Relaxed structures from a DFT study of these cases:
- tetrakis(dimethylamido)hafnium adsorbed on a full inhibitor layer of isopropanol (bound by iPrOH → C3H7O* + ½ H2; 3.8 per nm²) on bare Ru(0001)
- the reaction Hf(NMe2)4 → C8H23HfN4* + H* (by C-H scission; Hf(NMe2)4 = tetrakis(dimethylamido)hafnium) at a full inhibitor layer of isopropanol (bound by iPrOH → C3H7O* + ½ H2; 3.8 per nm²) on bare Ru(0001)
- the reaction [C3H7O]* + Hf(NMe2)4 → NMe2* + [C3H7O]Hf(NMe2)3 (Hf(NMe2)4 = tetrakis(dimethylamido)hafnium) at a full inhibitor layer of isopropanol (bound by iPrOH → C3H7O* + ½ H2; 3.8 per nm²) on bare Ru(0001)
- tetrakis(dimethylamido)hafnium adsorbed on a full inhibitor layer of isopropanol (bound by iPrOH → C3H7O* + ½ H2; 3.8 per nm²), less one molecule per cell, on bare Ru(0001)
- the reaction Hf(NMe2)4 → C8H23HfN4* + H* (by C-H scission; Hf(NMe2)4 = tetrakis(dimethylamido)hafnium) at a full inhibitor layer of isopropanol (bound by iPrOH → C3H7O* + ½ H2; 3.8 per nm²), less one molecule per cell, on bare Ru(0001)
- the reaction [C3H7O]* + Hf(NMe2)4 → NMe2* + [C3H7O]Hf(NMe2)3 (Hf(NMe2)4 = tetrakis(dimethylamido)hafnium) at a full inhibitor layer of isopropanol (bound by iPrOH → C3H7O* + ½ H2; 3.8 per nm²), less one molecule per cell, on bare Ru(0001)
- the reaction Hf(NMe2)4 → Hf(NMe2)3* + NMe2* (Hf(NMe2)4 = tetrakis(dimethylamido)hafnium) at a full inhibitor layer of isopropanol (bound by iPrOH → C3H7O* + ½ H2; 3.8 per nm²), less one molecule per cell, on bare Ru(0001)

They can include metastable forms and reference structures, such as a clean host or a free molecule. Learned potentials proposed many of the starting structures, and made any amorphous part.

A molecule (C9H25HfN3O), relaxed in r2SCAN+rVV10:
39
C9H25HfN3O
C 0.902 -3.56 -0.157
C -0.092 -2.778 -1.002
C 0.415 -2.558 -2.419
O -0.361 -1.542 -0.396
H 1.079 -4.553 -0.577
H 1.856 -3.028 -0.114
H 0.527 -3.674 0.861
H -1.035 -3.343 -1.048
H -0.316 -1.997 -3.002
H 1.347 -1.986 -2.395
H 0.605 -3.509 -2.921
Hf -0.239 0.293 0.208
C -0.541 1.451 -2.511
N 0.264 1.545 -1.308
C 1.357 2.476 -1.455
H 0.051 1.129 -3.381
H -1.352 0.724 -2.382
H -1.007 2.414 -2.764
H 1.941 2.523 -0.534
H 0.997 3.491 -1.678
H 2.033 2.187 -2.274
C -2.748 -0.015 1.826
N -2.015 0.905 0.979
C -2.75 2.126 0.74
H -2.185 -0.943 1.972
H -3.722 -0.287 1.392
H -2.94 0.413 2.821
H -2.951 2.667 1.677
H -2.184 2.79 0.084
H -3.725 1.929 0.268
C 1.145 1.057 2.972
N 1.187 0.525 1.63
C 2.491 -0.011 1.293
H 0.148 1.443 3.193
H 1.391 0.293 3.724
H 1.864 1.88 3.101
H 2.5 -0.399 0.267
H 3.274 0.76 1.353
H 2.787 -0.837 1.957

A slab (C23H59HfN4O5Ru100), relaxed in r2SCAN+rVV10 with the first 50 atoms held:
192
Lattice="13.485 0 0 -6.7425 11.6784 0 0 0 27.5" pbc="T T F"
Ru 0 1.557 6
Ru 2.697 1.557 6
Ru 5.394 1.557 6
Ru 8.091 1.557 6
Ru 10.788 1.557 6
Ru -1.349 3.893 6
Ru 1.348 3.893 6
Ru 4.045 3.893 6
Ru 6.742 3.893 6
Ru 9.439 3.893 6
Ru -2.697 6.229 6
Ru 0 6.229 6
Ru 2.697 6.229 6
Ru 5.394 6.229 6
Ru 8.091 6.229 6
Ru -4.046 8.564 6
Ru -1.349 8.564 6
Ru 1.348 8.564 6
Ru 4.045 8.564 6
Ru 6.742 8.564 6
Ru -5.394 10.9 6
Ru -2.697 10.9 6
Ru 0 10.9 6
Ru 2.697 10.9 6
Ru 5.394 10.9 6
Ru 1.348 0.779 8.126
Ru 4.045 0.779 8.126
Ru 6.742 0.779 8.126
Ru 9.439 0.779 8.126
Ru 12.136 0.779 8.126
Ru 0 3.114 8.126
Ru 2.697 3.114 8.126
Ru 5.394 3.114 8.126
Ru 8.091 3.114 8.126
Ru 10.788 3.114 8.126
Ru -1.349 5.45 8.126
Ru 1.348 5.45 8.126
Ru 4.045 5.45 8.126
Ru 6.742 5.45 8.126
Ru 9.439 5.45 8.126
Ru -2.697 7.786 8.126
Ru 0 7.786 8.126
Ru 2.697 7.786 8.126
Ru 5.394 7.786 8.126
Ru 8.091 7.786 8.126
Ru -4.046 10.121 8.126
Ru -1.349 10.121 8.126
Ru 1.348 10.121 8.126
Ru 4.045 10.121 8.126
Ru 6.742 10.121 8.126
Ru 8.077 1.54 10.235
Ru 2.684 1.572 10.242
Ru 5.403 1.566 10.233
Ru 10.791 1.561 10.238
Ru -1.351 3.889 10.249
Ru 1.354 3.887 10.241
Ru 9.454 3.907 10.248
Ru 8.084 6.223 10.246
Ru -1.348 8.563 10.22
Ru 4.042 8.568 10.225
Ru -5.395 10.904 10.209
Ru -0.001 10.895 10.247
Ru 0.008 1.562 10.269
Ru 4.055 3.906 10.256
Ru 6.735 3.904 10.286
Ru -2.697 6.233 10.276
Ru -0.002 6.24 10.254
Ru 2.696 6.236 10.277
Ru 5.401 6.219 10.281
Ru 1.349 8.54 10.269
Ru -4.043 8.562 10.272
Ru 6.735 8.566 10.259
Ru -2.691 10.903 10.266
Ru 2.706 10.901 10.252
Ru 5.392 10.896 10.261
Ru 1.355 0.773 12.32
Ru 4.037 0.79 12.263
Ru 9.447 0.824 12.288
Ru 12.128 0.778 12.281
Ru 2.69 3.105 12.273
Ru 8.124 3.088 12.253
Ru 10.764 3.072 12.309
Ru 0.016 3.154 12.319
Ru -1.303 5.389 12.308
Ru 4.066 5.423 12.312
Ru 1.355 5.461 12.282
Ru 9.463 5.469 12.299
Ru -2.661 7.81 12.313
Ru -0.017 7.801 12.32
Ru 2.722 7.812 12.324
Ru 5.366 7.814 12.293
Ru 8.1 7.79 12.275
Ru -1.376 10.069 12.339
Ru 1.39 10.132 12.289
Ru 4.042 10.086 12.313
Ru -4.079 10.154 12.297
Ru 6.79 10.158 12.304
Ru 6.737 0.83 12.364
Ru 5.34 3.103 12.423
Ru 6.781 5.493 12.448
H -0.005 10.933 13.242
O -0.187 4.539 13.942
O -1.433 8.586 13.916
O -5.485 11.034 13.916
O 9.644 2.131 13.977
O 3.868 8.73 13.984
H 9.452 5.809 14.248
H 3.994 0.877 14.351
C 6.599 1.526 14.372
H 3.042 6.045 14.401
H 7.966 7.79 14.365
H 11.387 0.144 14.473
N 5.472 2.422 14.481
H 7.514 2.068 14.621
N 7.331 5.753 14.582
H 8.741 4.178 14.653
H 1.625 10.002 14.659
C 8.661 5.245 14.842
H 3.43 2.47 14.933
H -1.736 3.704 14.948
H 2.14 4.601 14.876
H 6.264 7.537 14.85
H 6.494 0.677 15.049
H 11.994 1.724 15.024
C 4.277 1.78 14.96
Hf 5.671 4.435 15.03
C 7.271 7.14 14.966
H 0.061 0.462 15.116
H 6.145 9.721 15.091
C 11.286 0.928 15.246
C 9.89 1.496 15.241
C -0.805 4.232 15.196
H -1.766 6.129 15.237
H 1.512 8.324 15.231
H -3.73 9.13 15.15
H -1.928 10.862 15.208
C -5.956 11.339 15.246
H 9.158 0.678 15.328
C 2.76 5.42 15.267
C -1.633 8.759 15.337
C 3.498 9.178 15.306
H 0.533 2.563 15.414
H -3.332 7.431 15.4
C 1.996 9.289 15.413
H 3.922 10.179 15.421
H -0.25 10.402 15.505
C -3.069 8.446 15.69
C -1.282 10.169 15.747
H 2.226 1.141 15.837
H -0.957 8.056 15.83
C 6.84 10.133 15.825
H 8.974 5.439 15.879
C -1.153 5.519 15.9
H 2.11 6.049 15.899
H 4.414 1.396 15.98
C 0.086 3.339 16.039
N 3.925 4.964 15.984
H 7.613 7.282 16.003
C 1.888 0.16 16.15
H -0.24 6.069 16.142
H 7.571 9.372 16.101
H 11.543 0.486 16.212
H -4.01 11.148 16.165
H 3.769 7.256 16.291
C 9.686 2.454 16.402
H 8.687 2.89 16.385
H 10.418 3.263 16.379
C 4.07 8.293 16.4
H 5.157 8.323 16.418
H 1.706 9.662 16.4
H 0.885 3.914 16.504
H 6.284 10.407 16.725
H -0.496 2.862 16.832
N 6.551 3.821 16.819
H -1.702 5.33 16.827
H -3.235 8.56 16.766
H -1.43 10.302 16.823
H 6.315 1.729 16.86
H 1.503 0.253 17.169
H 9.811 1.91 17.341
H 2.94 3.618 17.308
C 3.553 4.534 17.319
H 6.961 5.845 17.276
H 3.717 8.656 17.37
C 6.471 2.567 17.537
C 7.011 4.851 17.729
H 2.955 5.31 17.823
H 4.431 4.334 17.927
H 7.397 2.366 18.096
H 8.051 4.679 18.054
H 5.655 2.566 18.279
H 6.399 4.891 18.645

A slab (C23H59HfN4O5Ru100), relaxed in r2SCAN+rVV10 with the first 50 atoms held:
192
Lattice="13.485 0 0 -6.7425 11.6784 0 0 0 27.5" pbc="T T F"
Ru 0 1.557 6
Ru 2.697 1.557 6
Ru 5.394 1.557 6
Ru 8.091 1.557 6
Ru 10.788 1.557 6
Ru -1.349 3.893 6
Ru 1.348 3.893 6
Ru 4.045 3.893 6
Ru 6.742 3.893 6
Ru 9.439 3.893 6
Ru -2.697 6.229 6
Ru 0 6.229 6
Ru 2.697 6.229 6
Ru 5.394 6.229 6
Ru 8.091 6.229 6
Ru -4.046 8.564 6
Ru -1.349 8.564 6
Ru 1.348 8.564 6
Ru 4.045 8.564 6
Ru 6.742 8.564 6
Ru -5.394 10.9 6
Ru -2.697 10.9 6
Ru 0 10.9 6
Ru 2.697 10.9 6
Ru 5.394 10.9 6
Ru 1.348 0.779 8.126
Ru 4.045 0.779 8.126
Ru 6.742 0.779 8.126
Ru 9.439 0.779 8.126
Ru 12.136 0.779 8.126
Ru 0 3.114 8.126
Ru 2.697 3.114 8.126
Ru 5.394 3.114 8.126
Ru 8.091 3.114 8.126
Ru 10.788 3.114 8.126
Ru -1.349 5.45 8.126
Ru 1.348 5.45 8.126
Ru 4.045 5.45 8.126
Ru 6.742 5.45 8.126
Ru 9.439 5.45 8.126
Ru -2.697 7.786 8.126
Ru 0 7.786 8.126
Ru 2.697 7.786 8.126
Ru 5.394 7.786 8.126
Ru 8.091 7.786 8.126
Ru -4.046 10.121 8.126
Ru -1.349 10.121 8.126
Ru 1.348 10.121 8.126
Ru 4.045 10.121 8.126
Ru 6.742 10.121 8.126
Ru 8.08 1.54 10.235
Ru 2.685 1.564 10.247
Ru 5.401 1.561 10.233
Ru 10.797 1.556 10.244
Ru -1.349 3.89 10.24
Ru 1.36 3.89 10.245
Ru 9.455 3.906 10.241
Ru 0.009 6.237 10.249
Ru 8.08 6.222 10.236
Ru 1.345 8.545 10.246
Ru -1.35 8.557 10.22
Ru 4.055 8.557 10.246
Ru 6.733 8.569 10.242
Ru -5.396 10.902 10.211
Ru 0.01 1.554 10.272
Ru 4.056 3.9 10.262
Ru 6.733 3.896 10.282
Ru -2.697 6.231 10.272
Ru 2.71 6.226 10.281
Ru 5.393 6.211 10.265
Ru -4.043 8.56 10.262
Ru -2.69 10.895 10.267
Ru -0.002 10.894 10.253
Ru 2.699 10.905 10.251
Ru 5.4 10.891 10.274
Ru 1.361 0.769 12.334
Ru 4.05 0.775 12.266
Ru 6.732 0.788 12.315
Ru 9.45 0.849 12.304
Ru 12.14 0.809 12.304
Ru 0.009 3.128 12.311
Ru 2.699 3.1 12.286
Ru 8.129 3.096 12.251
Ru 10.759 3.082 12.311
Ru -1.305 5.405 12.298
Ru 1.346 5.421 12.312
Ru 4.048 5.432 12.333
Ru 9.454 5.479 12.291
Ru -2.67 7.81 12.314
Ru -0.034 7.806 12.305
Ru 2.711 7.764 12.301
Ru 5.396 7.778 12.28
Ru 8.092 7.793 12.258
Ru -4.081 10.143 12.297
Ru -1.347 10.091 12.311
Ru 1.414 10.1 12.291
Ru 3.98 10.075 12.348
Ru 5.357 3.079 12.43
Ru 6.754 5.503 12.412
Ru 6.798 10.119 12.364
H 5.355 10.792 13.281
O -0.001 4.683 13.852
O -1.424 8.577 13.893
O 2.656 9.542 13.948
O -5.444 10.985 13.934
O 9.67 2.289 14.008
H 9.328 5.925 14.185
C 6.631 1.371 14.35
H 3.998 0.91 14.425
H 7.835 7.793 14.443
N 5.574 2.352 14.485
N 7.227 5.761 14.533
H 7.587 1.808 14.642
H 8.685 4.249 14.578
H 11.423 0.455 14.704
C 8.573 5.31 14.774
H 6.117 7.526 14.8
H 12.15 2.066 14.855
H 2.569 11.344 14.861
H 6.431 0.487 14.962
C 4.371 1.776 15.029
H 3.563 2.513 15.049
Hf 5.665 4.396 15.025
H 0.222 6.949 15.035
C 7.117 7.128 14.979
H 13.356 0.063 15.149
H -3.218 10.068 15.112
H 4.074 7.156 15.2
H 0.463 10.128 15.176
C 2.584 10.293 15.168
C 11.449 1.361 15.314
C 0.039 4.825 15.276
H 1.738 6.092 15.288
H -2.21 6.521 15.272
H -3.578 7.637 15.342
C -1.679 8.607 15.313
C -5.908 11.249 15.277
H 1.963 1.374 15.385
C 10.087 1.994 15.353
H -1.626 10.756 15.441
H 0.377 2.724 15.495
H 6.64 9.346 15.547
H 4.703 10.08 15.457
H 1.839 3.722 15.56
H -1.001 4.809 15.623
C 0.693 6.144 15.599
C -2.568 7.454 15.71
C -2.296 9.931 15.682
H 9.352 1.285 15.76
H 10.676 4.014 15.82
H 8.884 5.518 15.805
H -0.714 8.503 15.809
C 0.791 3.658 15.862
C 1.29 9.968 15.869
C 1.76 0.51 16.008
H 4.542 1.382 16.041
H 7.369 7.223 16.046
C 3.787 10.026 16.045
C 7.372 9.97 16.049
N 4.173 5.274 16.143
C 4.012 6.708 16.198
H 1.294 8.922 16.185
H -5.175 9.422 16.152
H 2.695 0.023 16.277
H 11.806 1.101 16.314
C 10.105 3.201 16.273
H 9.099 3.542 16.498
H 3.72 9.043 16.504
H 3.03 6.982 16.606
H 6.648 1.635 16.713
H 0.637 6.365 16.669
H 1.15 10.602 16.749
N 6.649 3.738 16.758
H -2.598 7.351 16.799
H -2.524 9.962 16.752
H 3.839 10.77 16.844
H 1.277 0.854 16.927
H 4.762 7.192 16.851
H 0.736 3.665 16.954
H 6.994 10.201 17.049
H 10.592 2.921 17.21
H 6.676 5.771 17.348
C 6.812 2.458 17.404
H 3.834 3.584 17.361
C 3.709 4.67 17.376
H 2.644 4.882 17.541
C 6.967 4.782 17.715
H 7.824 2.335 17.827
H 8.044 4.819 17.952
H 6.112 2.342 18.251
H 4.252 5.057 18.252
H 6.446 4.628 18.672

A slab (C15H35O5Ru100), relaxed in r2SCAN+rVV10 with the first 50 atoms held:
155
Lattice="13.485 0 0 -6.7425 11.6784 0 0 0 25" pbc="T T F"
Ru 0 1.557 6
Ru 2.697 1.557 6
Ru 5.394 1.557 6
Ru 8.091 1.557 6
Ru 10.788 1.557 6
Ru -1.349 3.893 6
Ru 1.348 3.893 6
Ru 4.045 3.893 6
Ru 6.742 3.893 6
Ru 9.439 3.893 6
Ru -2.697 6.229 6
Ru 0 6.229 6
Ru 2.697 6.229 6
Ru 5.394 6.229 6
Ru 8.091 6.229 6
Ru -4.046 8.564 6
Ru -1.349 8.564 6
Ru 1.348 8.564 6
Ru 4.045 8.564 6
Ru 6.742 8.564 6
Ru -5.394 10.9 6
Ru -2.697 10.9 6
Ru 0 10.9 6
Ru 2.697 10.9 6
Ru 5.394 10.9 6
Ru 1.348 0.779 8.126
Ru 4.045 0.779 8.126
Ru 6.742 0.779 8.126
Ru 9.439 0.779 8.126
Ru 12.136 0.779 8.126
Ru 0 3.114 8.126
Ru 2.697 3.114 8.126
Ru 5.394 3.114 8.126
Ru 8.091 3.114 8.126
Ru 10.788 3.114 8.126
Ru -1.349 5.45 8.126
Ru 1.348 5.45 8.126
Ru 4.045 5.45 8.126
Ru 6.742 5.45 8.126
Ru 9.439 5.45 8.126
Ru -2.697 7.786 8.126
Ru 0 7.786 8.126
Ru 2.697 7.786 8.126
Ru 5.394 7.786 8.126
Ru 8.091 7.786 8.126
Ru -4.046 10.121 8.126
Ru -1.349 10.121 8.126
Ru 1.348 10.121 8.126
Ru 4.045 10.121 8.126
Ru 6.742 10.121 8.126
Ru 8.078 1.553 10.239
Ru 10.794 1.553 10.244
Ru -1.35 3.887 10.246
Ru 1.356 3.892 10.244
Ru 9.437 3.904 10.236
Ru -1.342 8.56 10.216
Ru 4.049 8.557 10.243
Ru -5.393 10.899 10.219
Ru 0.006 1.558 10.267
Ru 2.689 1.562 10.256
Ru 5.398 1.563 10.253
Ru 4.045 3.891 10.265
Ru 6.733 3.897 10.257
Ru -2.706 6.228 10.276
Ru 0.011 6.239 10.251
Ru 2.704 6.227 10.275
Ru 5.394 6.226 10.262
Ru 8.088 6.221 10.252
Ru 1.346 8.55 10.256
Ru -4.041 8.566 10.27
Ru 6.733 8.564 10.251
Ru -2.697 10.894 10.272
Ru -0.003 10.908 10.273
Ru 2.7 10.905 10.251
Ru 5.393 10.895 10.258
Ru 1.346 0.769 12.331
Ru 4.087 0.805 12.298
Ru 6.696 0.765 12.305
Ru 9.434 0.828 12.314
Ru 12.124 0.781 12.286
Ru -0.004 3.138 12.315
Ru 2.733 3.083 12.306
Ru 5.384 3.116 12.312
Ru 8.106 3.105 12.309
Ru 10.741 3.096 12.307
Ru -1.33 5.404 12.306
Ru 1.34 5.426 12.321
Ru 4.058 5.439 12.309
Ru 6.729 5.459 12.309
Ru 9.428 5.494 12.304
Ru 8.088 7.734 12.296
Ru -2.699 7.786 12.329
Ru -0.034 7.802 12.309
Ru 2.716 7.794 12.326
Ru 5.437 7.765 12.302
Ru -4.098 10.146 12.317
Ru -1.345 10.121 12.325
Ru 1.401 10.139 12.312
Ru 4.016 10.096 12.309
Ru 6.739 10.121 12.315
O -1.347 8.568 13.826
O 9.424 2.375 13.858
O 0.028 4.636 13.868
O 2.771 9.388 13.884
O -5.544 10.945 13.868
H 13.309 0.001 15.17
H 0.307 2.406 15.247
H 10.209 4.508 15.212
H 6.359 9.224 15.152
H -2.836 10.167 15.237
H 4.05 10.285 15.212
C -6.006 11.068 15.233
C 9.446 2.504 15.288
H 1.859 3.252 15.275
H 8.442 4.415 15.26
C 0.156 4.555 15.297
H -1.937 6.531 15.35
C -1.388 8.609 15.269
C 3.147 9.662 15.255
H -1.175 10.753 15.343
H 1.77 11.311 15.315
H 11.578 2.374 15.416
H 1.972 5.673 15.426
H 0.52 6.673 15.365
H -3.302 7.646 15.436
H 4.215 7.795 15.376
H 10.76 0.807 15.464
H 2.232 0.916 15.513
H -0.356 8.45 15.603
H 8.556 1.976 15.654
C 0.838 3.26 15.672
C 9.361 3.972 15.652
H -0.865 4.571 15.701
H 8.018 9.05 15.741
C -1.861 9.977 15.691
C 10.706 1.843 15.805
C 0.94 5.755 15.778
C -2.271 7.485 15.764
C 7.134 9.693 15.765
C 3.473 8.36 15.949
C 2.031 10.438 15.919
H 2.575 7.749 16.04
H 1.141 9.813 16.017
C 1.773 0.103 16.078
H -4.189 11.096 16.402
H 9.384 4.102 16.737
H 0.884 3.151 16.758
H 6.78 9.764 16.797
H -1.953 10.039 16.779
H 10.737 1.86 16.897
H 0.937 5.816 16.87
H -2.244 7.428 16.855
H 3.873 8.55 16.948
H 2.335 10.772 16.914
H 1.299 0.523 16.968
